Relaxed structures: I4/mmm Sr2TiO4(001) on Fm-3m PbS(100)

5 cells of Sr2TiO4(001) on 4 of PbS(100), with [120] along [011]; the film is strained by −3.1% and −3.1% in the plane and +2.3% along its normal. The learned potential PET-MAD placed the film on the substrate, for up to three pairs of terminations. DFT then relaxed up to 6 Å on each side of the interface, with the rest of the substrate held and the rest of the film rigid, and the same atoms of each slab alone.

The interface (60 O, 32 Pb, 32 S, 30 Sr and 15 Ti atoms), relaxed in r2SCAN+rVV10:
169
Lattice="8.4066 0 0 0 8.4066 0 0 0 53.76" pbc="T T F"
Pb 2.106 2.104 6.518
Pb 6.309 2.104 6.518
Pb 2.106 6.307 6.518
Pb 6.309 6.307 6.518
S 0.006 0.008 6.565
S 4.209 0.008 6.565
S 0.006 4.211 6.565
S 4.209 4.211 6.565
S 2.107 2.099 9.296
S 6.31 2.099 9.296
Pb 0.003 4.201 9.339
Pb 4.206 4.201 9.339
S 2.107 6.302 9.296
S 6.31 6.302 9.296
Pb 0.003 8.404 9.339
Pb 4.206 8.404 9.339
S 0 0 12.449
S 4.203 0 12.449
Pb 2.102 2.102 12.449
Pb 6.305 2.102 12.449
S 0 4.203 12.449
S 4.203 4.203 12.449
Pb 2.102 6.305 12.449
Pb 6.305 6.305 12.449
Pb 0 0 15.421
Pb 4.203 0 15.421
S 2.102 2.102 15.421
S 6.305 2.102 15.421
Pb 0 4.203 15.421
Pb 4.203 4.203 15.421
S 2.102 6.305 15.421
S 6.305 6.305 15.421
S 0 0 18.393
S 4.203 0 18.393
Pb 2.102 2.102 18.393
Pb 6.305 2.102 18.393
S 0 4.203 18.393
S 4.203 4.203 18.393
Pb 2.102 6.305 18.393
Pb 6.305 6.305 18.393
Pb 0 0 21.365
Pb 4.203 0 21.365
S 2.102 2.102 21.365
S 6.305 2.102 21.365
Pb 0 4.203 21.365
Pb 4.203 4.203 21.365
S 2.102 6.305 21.365
S 6.305 6.305 21.365
S 4.197 0 24.257
Pb 2.132 2.043 24.415
Pb 6.251 2.056 24.434
S 8.398 4.199 24.442
Pb 2.154 6.337 24.418
Pb 6.265 6.357 24.442
S 0.006 0.004 24.507
S 4.201 4.214 24.498
Pb 8.38 4.15 27.11
Pb 4.157 4.178 27.225
Pb 0.047 8.285 27.243
S 2.105 2.119 27.258
S 6.245 2.169 27.27
S 2.096 6.297 27.266
S 6.373 6.36 27.278
Pb 4.214 0.057 27.558
O 4.2 0.137 29.802
Sr 1.716 1.054 30.393
O 7.621 1.845 30.405
Sr 5.081 2.632 30.409
O 2.531 3.59 30.391
O 5.851 5.139 30.408
Sr 3.315 6.086 30.401
O 0.759 6.928 30.388
Sr 6.665 7.697 30.416
Sr 8.393 4.386 30.517
O 5.842 0.98 32.258
O 3.38 1.817 32.25
Ti 7.558 1.838 32.308
Ti 2.526 3.53 32.301
Ti 5.858 5.21 32.31
Ti 0.831 6.913 32.302
O 5.005 6.923 32.267
O 2.542 7.762 32.255
O 8.394 0.169 32.431
O 0.836 2.69 32.386
O 6.712 3.526 32.394
O 4.191 4.37 32.433
O 1.672 5.219 32.368
O 7.551 6.056 32.378
Ti 4.191 0.167 32.598
Sr 1.592 1.048 34.278
Sr 5.071 2.768 34.279
Sr 8.397 4.374 34.257
Sr 3.313 5.974 34.276
Sr 6.793 7.697 34.278
O 4.188 0.172 34.422
O 7.514 1.833 34.423
O 2.525 3.491 34.418
O 5.86 5.256 34.424
O 0.873 6.906 34.415
O 1.669 1.009 36.773
O 5.032 2.69 36.773
O 8.395 4.371 36.773
O 3.351 6.053 36.773
O 6.713 7.734 36.773
Sr 4.193 0.169 36.905
Sr 7.555 1.851 36.905
Sr 2.511 3.532 36.905
Sr 5.874 5.213 36.905
Sr 0.83 6.895 36.905
O 8.395 0.168 38.804
Ti 1.671 1.01 38.803
O 5.872 1.008 38.804
O 3.351 1.85 38.804
O 0.828 2.69 38.804
Ti 5.033 2.691 38.803
O 6.713 3.531 38.804
O 4.19 4.371 38.804
Ti 8.396 4.372 38.803
O 1.669 5.212 38.804
Ti 3.352 6.054 38.803
O 7.553 6.052 38.804
O 5.032 6.894 38.804
O 2.509 7.734 38.804
Ti 6.715 7.735 38.803
Sr 4.192 0.17 40.701
Sr 7.555 1.851 40.701
Sr 2.511 3.532 40.701
Sr 5.874 5.213 40.701
Sr 0.83 6.895 40.701
O 1.67 1.01 40.836
O 5.032 2.691 40.836
O 8.395 4.372 40.836
O 3.351 6.054 40.836
O 6.714 7.735 40.836
O 4.188 0.168 43.205
O 7.551 1.849 43.205
O 2.507 3.53 43.205
O 5.87 5.212 43.205
O 0.826 6.893 43.205
Sr 1.671 1.011 43.334
Sr 5.033 2.692 43.334
Sr 8.396 4.374 43.334
Sr 3.352 6.055 43.334
Sr 6.715 7.736 43.334
O 8.389 0.166 45.237
O 5.87 1.007 45.237
O 3.345 1.848 45.237
O 0.826 2.689 45.237
O 6.708 3.529 45.237
O 4.189 4.37 45.237
O 1.664 5.21 45.237
O 7.551 6.051 45.237
O 5.027 6.892 45.237
O 2.507 7.733 45.237
Ti 4.192 0.17 45.25
Ti 7.554 1.851 45.25
Ti 2.51 3.532 45.25
Ti 5.873 5.214 45.25
Ti 0.829 6.895 45.25
Sr 1.672 1.012 47.1
Sr 5.034 2.694 47.1
Sr 8.397 4.375 47.1
Sr 3.353 6.056 47.1
Sr 6.716 7.738 47.1
O 4.188 0.167 47.235
O 7.551 1.848 47.235
O 2.507 3.53 47.235
O 5.869 5.211 47.235
O 0.825 6.892 47.235

The strained slab of I4/mmm Sr2TiO4(001) alone (60 O, 30 Sr and 15 Ti atoms), relaxed in r2SCAN+rVV10:
105
Lattice="8.4066 0 0 0 8.4066 0 0 0 30.24" pbc="T T F"
O 4.19 0.168 6.691
O 7.552 1.85 6.689
O 2.508 3.53 6.689
O 5.872 5.215 6.689
O 0.829 6.894 6.689
Sr 1.67 1.014 6.823
Sr 5.033 2.696 6.822
Sr 8.396 4.376 6.823
Sr 3.351 6.057 6.822
Sr 6.714 7.738 6.822
Ti 4.191 0.172 8.674
O 8.392 0.169 8.685
O 5.873 1.008 8.687
O 3.349 1.851 8.687
Ti 7.553 1.852 8.675
O 0.828 2.69 8.687
Ti 2.51 3.534 8.675
O 6.711 3.531 8.686
O 4.191 4.371 8.685
O 1.667 5.212 8.686
Ti 5.872 5.216 8.674
O 7.553 6.052 8.686
Ti 0.829 6.897 8.675
O 5.029 6.893 8.687
O 2.509 7.734 8.688
Sr 1.67 1.012 10.589
Sr 5.033 2.694 10.589
Sr 8.395 4.375 10.59
Sr 3.352 6.056 10.589
Sr 6.715 7.738 10.589
O 4.19 0.169 10.719
O 7.553 1.85 10.718
O 2.51 3.533 10.718
O 5.871 5.213 10.718
O 0.827 6.896 10.718
O 1.67 1.011 13.09
O 5.032 2.692 13.09
O 8.395 4.373 13.09
O 3.351 6.055 13.09
O 6.714 7.736 13.09
Sr 4.193 0.172 13.222
Sr 7.556 1.853 13.222
Sr 2.512 3.534 13.222
Sr 5.875 5.216 13.222
Sr 0.831 6.897 13.222
O 8.395 0.171 15.121
Ti 1.671 1.012 15.12
O 5.872 1.01 15.121
O 3.351 1.852 15.121
O 0.828 2.692 15.121
Ti 5.034 2.693 15.12
O 6.714 3.533 15.121
O 4.191 4.373 15.121
Ti 8.397 4.374 15.12
O 1.67 5.215 15.121
Ti 3.353 6.056 15.12
O 7.553 6.054 15.121
O 5.033 6.896 15.121
O 2.509 7.736 15.121
Ti 6.715 7.737 15.12
Sr 4.193 0.172 17.018
Sr 7.556 1.853 17.018
Sr 2.512 3.534 17.018
Sr 5.874 5.216 17.018
Sr 0.83 6.897 17.018
O 1.67 1.012 17.153
O 5.033 2.693 17.153
O 8.395 4.375 17.153
O 3.351 6.056 17.153
O 6.714 7.737 17.153
O 4.189 0.17 19.522
O 7.551 1.851 19.522
O 2.507 3.532 19.522
O 5.87 5.214 19.522
O 0.826 6.895 19.522
Sr 1.671 1.013 19.651
Sr 5.034 2.695 19.651
Sr 8.397 4.376 19.651
Sr 3.353 6.057 19.651
Sr 6.715 7.738 19.651
Ti 4.192 0.172 21.567
O 8.39 0.168 21.554
O 5.87 1.009 21.554
O 3.346 1.85 21.554
Ti 7.555 1.853 21.567
O 0.827 2.691 21.554
Ti 2.511 3.534 21.567
O 6.708 3.531 21.554
O 4.189 4.372 21.554
O 1.665 5.212 21.554
Ti 5.873 5.216 21.567
O 7.552 6.053 21.554
Ti 0.83 6.897 21.567
O 5.027 6.894 21.554
O 2.508 7.735 21.554
Sr 1.672 1.015 23.417
Sr 5.035 2.696 23.417
Sr 8.397 4.377 23.417
Sr 3.353 6.059 23.417
Sr 6.716 7.74 23.417
O 4.188 0.169 23.551
O 7.551 1.85 23.551
O 2.507 3.532 23.551
O 5.87 5.213 23.551
O 0.826 6.894 23.551
